Relaxed structures: P4/nmm BaHfN2(001) on Fd-3m Si(100)

4 cells of BaHfN2(001) on 5 of Si(100), with [010] along [01-3]; the film is strained by +4.1% and +4.1% in the plane and −3.5% along its normal. The learned potential PET-MAD placed the film on the substrate, for up to three pairs of terminations. DFT then relaxed up to 6 Å on each side of the interface, with the rest of the substrate held and the rest of the film rigid, and the same atoms of each slab alone.

The interface (24 Ba, 10 H, 24 Hf, 48 N and 85 Si atoms), relaxed in r2SCAN+rVV10:
191
Lattice="3.8403 7.6806 0 -7.6806 3.8403 0 0 0 60.48" pbc="T T F"
H -1.918 1.659 6.644
H -5.758 5.5 6.644
H -1.918 5.5 6.644
H 1.923 5.5 6.644
H -1.918 9.34 6.644
H -5.766 3.691 7.793
H -1.926 3.691 7.793
H -5.766 7.531 7.793
H -1.926 7.531 7.793
H 1.915 7.531 7.793
Si -1.921 2.223 8.017
Si -5.761 6.063 8.017
Si -1.92 6.063 8.017
Si 1.92 6.063 8.017
Si -1.921 9.904 8.017
Si -0.001 1.895 9.308
Si -3.842 5.736 9.308
Si -0.001 5.736 9.308
Si -3.842 9.576 9.308
Si -0.001 9.576 9.308
Si -3.84 3.818 10.665
Si 0 3.818 10.665
Si -3.84 7.658 10.665
Si 0 7.658 10.665
Si -3.84 11.498 10.665
Si -5.761 3.842 12.021
Si -1.921 3.842 12.021
Si 1.92 3.842 12.021
Si -1.921 7.683 12.021
Si 1.92 7.683 12.021
Si -1.92 1.92 13.376
Si -5.76 5.76 13.376
Si -1.92 5.76 13.376
Si 1.92 5.76 13.376
Si -1.92 9.601 13.376
Si -3.84 1.92 14.733
Si 0 1.92 14.733
Si -3.84 5.76 14.733
Si 0 5.76 14.733
Si -3.84 9.601 14.733
Si 0 0 16.091
Si -3.84 3.84 16.091
Si 0 3.84 16.091
Si -3.84 7.681 16.091
Si 0 7.681 16.091
Si -5.76 3.84 17.449
Si -1.92 3.84 17.449
Si 1.92 3.84 17.449
Si -1.92 7.681 17.449
Si 1.92 7.681 17.449
Si -1.92 1.92 18.807
Si -5.76 5.76 18.807
Si -1.92 5.76 18.807
Si 1.92 5.76 18.807
Si -1.92 9.601 18.807
Si -3.84 1.92 20.164
Si 0 1.92 20.164
Si -3.84 5.76 20.164
Si 0 5.76 20.164
Si -3.84 9.601 20.164
Si 0 0 21.522
Si -3.84 3.84 21.522
Si 0 3.84 21.522
Si -3.84 7.681 21.522
Si 0 7.681 21.522
Si -5.76 3.84 22.88
Si -1.92 3.84 22.88
Si 1.92 3.84 22.88
Si -1.92 7.681 22.88
Si 1.92 7.681 22.88
Si -1.92 1.92 24.238
Si -5.76 5.76 24.238
Si -1.92 5.76 24.238
Si 1.92 5.76 24.238
Si -1.92 9.601 24.238
Si -3.833 5.842 25.547
Si 0.013 5.681 25.579
Si 0.013 9.493 25.57
Si -3.872 9.666 25.608
Si -0.008 1.914 25.677
Si -3.827 3.83 26.736
Si 0.049 7.548 26.962
Si -3.888 7.755 26.988
Si 0.037 3.85 27.065
Si 3.747 7.682 27.096
Si -5.68 3.872 28.172
Si -2.001 4.026 28.235
Si -1.9 7.752 28.218
Si 1.876 4.142 28.581
Si 1.831 7.466 28.586
Si -4.771 5.94 28.77
Si -2.788 1.955 28.951
Si -1.209 9.675 29.389
Si -2.534 5.934 29.521
Si 1.04 5.615 30.396
Ba -3.366 10.607 31.795
Ba -1.709 3.958 31.938
N 1.471 5.543 32.046
Ba -5.044 6.36 32.006
Ba -0.057 8.352 32.072
N -0.497 1.589 32.328
N -4.436 3.591 32.394
N -2.583 7.512 32.381
Hf 1.367 5.489 34.14
Hf -0.553 1.609 34.243
Hf -4.431 3.56 34.315
Hf -2.529 7.413 34.285
N 0.401 3.603 34.836
N -0.523 6.429 34.84
N -2.478 2.599 34.899
N -3.469 5.492 34.945
N 2.294 7.347 34.874
N -4.474 8.373 34.9
N -6.349 4.513 34.964
N -1.53 9.302 34.955
Hf -1.521 4.524 35.535
Hf 0.395 8.349 35.549
Hf -5.391 6.447 35.554
Hf -3.463 10.272 35.55
N -1.533 4.515 37.504
N -5.373 6.435 37.504
N 0.387 8.355 37.504
N -3.453 10.275 37.504
Ba -0.576 1.639 37.666
Ba -4.417 3.559 37.666
Ba 1.344 5.479 37.666
Ba -2.496 7.4 37.666
Ba -1.537 4.52 40.171
Ba -5.377 6.44 40.171
Ba 0.383 8.361 40.171
Ba -3.457 10.281 40.171
N -0.574 1.634 40.334
N -4.414 3.554 40.334
N 1.346 5.475 40.334
N -2.494 7.395 40.334
Hf -0.575 1.636 42.295
Hf -4.415 3.556 42.295
Hf 1.346 5.476 42.295
Hf -2.495 7.396 42.295
N -2.493 2.596 42.953
N 0.387 3.557 42.953
N -6.334 4.516 42.953
N -3.453 5.477 42.953
N -0.573 6.436 42.953
N 2.307 7.397 42.953
N -4.414 8.356 42.953
N -1.533 9.317 42.953
Hf -1.534 4.517 43.609
Hf -5.375 6.437 43.609
Hf 0.386 8.357 43.609
Hf -3.454 10.277 43.609
N -1.533 4.515 45.57
N -5.373 6.435 45.57
N 0.387 8.355 45.57
N -3.453 10.275 45.57
Ba -0.576 1.639 45.732
Ba -4.417 3.559 45.732
Ba 1.344 5.479 45.732
Ba -2.496 7.4 45.732
Ba -1.537 4.52 48.237
Ba -5.377 6.44 48.237
Ba 0.383 8.361 48.237
Ba -3.457 10.281 48.237
N -0.574 1.634 48.4
N -4.414 3.554 48.4
N 1.346 5.475 48.4
N -2.494 7.395 48.4
Hf -0.574 1.635 50.357
Hf -4.415 3.555 50.357
Hf 1.346 5.475 50.357
Hf -2.494 7.396 50.357
N -2.495 2.596 51.011
N 0.387 3.554 51.013
N -6.336 4.516 51.011
N -3.454 5.474 51.013
N -0.575 6.436 51.011
N 2.307 7.394 51.013
N -4.415 8.356 51.011
N -1.533 9.314 51.013
Hf -1.532 4.517 51.671
Hf -5.372 6.438 51.671
Hf 0.388 8.358 51.671
Hf -3.452 10.278 51.671
N -1.531 4.511 53.612
N -5.372 6.431 53.612
N 0.389 8.352 53.612
N -3.451 10.272 53.612
Ba -0.574 1.643 53.856
Ba -4.414 3.563 53.856
Ba 1.346 5.483 53.856
Ba -2.494 7.403 53.856

The strained slab of P4/nmm BaHfN2(001) alone (24 Ba, 24 Hf and 48 N atoms), relaxed in r2SCAN+rVV10:
96
Lattice="3.8403 7.6806 0 -7.6806 3.8403 0 0 0 35.84" pbc="T T F"
Ba -1.368 4.748 7.047
Ba -5.209 6.668 7.048
Ba 0.499 8.616 7.047
Ba -3.342 10.534 7.047
N -0.619 1.543 7.285
N -4.459 3.466 7.285
N 1.33 5.371 7.285
N -2.511 7.291 7.285
Hf -0.558 1.641 9.224
Hf -4.399 3.562 9.223
Hf 1.371 5.477 9.223
Hf -2.47 7.397 9.224
N -2.488 2.575 9.878
N 0.399 3.549 9.893
N -6.328 4.495 9.879
N -3.441 5.469 9.893
N -0.565 6.413 9.878
N 2.323 7.387 9.893
N -4.405 8.333 9.879
N -1.518 9.308 9.893
Hf -1.523 4.504 10.544
Hf -5.363 6.424 10.544
Hf 0.399 8.344 10.544
Hf -3.442 10.264 10.544
N -1.524 4.497 12.499
N -5.364 6.417 12.499
N 0.396 8.337 12.499
N -3.444 10.258 12.499
Ba -0.567 1.621 12.661
Ba -4.408 3.541 12.661
Ba 1.353 5.461 12.661
Ba -2.487 7.382 12.661
Ba -1.528 4.502 15.165
Ba -5.368 6.422 15.165
Ba 0.392 8.343 15.165
Ba -3.448 10.263 15.165
N -0.565 1.616 15.329
N -4.405 3.537 15.329
N 1.355 5.457 15.329
N -2.485 7.377 15.329
Hf -0.565 1.618 17.29
Hf -4.406 3.538 17.29
Hf 1.355 5.458 17.29
Hf -2.486 7.378 17.29
N -2.484 2.578 17.948
N 0.396 3.539 17.948
N -6.325 4.498 17.948
N -3.444 5.459 17.948
N -0.564 6.418 17.948
N 2.316 7.379 17.948
N -4.404 8.338 17.948
N -1.524 9.299 17.948
Hf -1.525 4.499 18.604
Hf -5.365 6.419 18.604
Hf 0.395 8.339 18.604
Hf -3.445 10.259 18.604
N -1.524 4.497 20.565
N -5.364 6.417 20.565
N 0.396 8.337 20.565
N -3.444 10.258 20.565
Ba -0.567 1.621 20.727
Ba -4.408 3.541 20.727
Ba 1.353 5.461 20.727
Ba -2.487 7.382 20.727
Ba -1.528 4.502 23.231
Ba -5.368 6.422 23.231
Ba 0.392 8.343 23.231
Ba -3.448 10.263 23.231
N -0.565 1.616 23.395
N -4.405 3.537 23.395
N 1.355 5.457 23.395
N -2.485 7.377 23.395
Hf -0.565 1.617 25.351
Hf -4.405 3.537 25.351
Hf 1.355 5.457 25.351
Hf -2.485 7.378 25.351
N -2.486 2.578 26.006
N 0.396 3.536 26.008
N -6.327 4.498 26.006
N -3.444 5.456 26.008
N -0.566 6.418 26.006
N 2.316 7.376 26.008
N -4.406 8.338 26.006
N -1.524 9.296 26.008
Hf -1.523 4.499 26.665
Hf -5.363 6.42 26.665
Hf 0.397 8.34 26.665
Hf -3.443 10.26 26.665
N -1.522 4.493 28.607
N -5.362 6.414 28.607
N 0.398 8.334 28.607
N -3.442 10.254 28.607
Ba -0.565 1.625 28.85
Ba -4.405 3.545 28.85
Ba 1.355 5.465 28.85
Ba -2.485 7.385 28.85
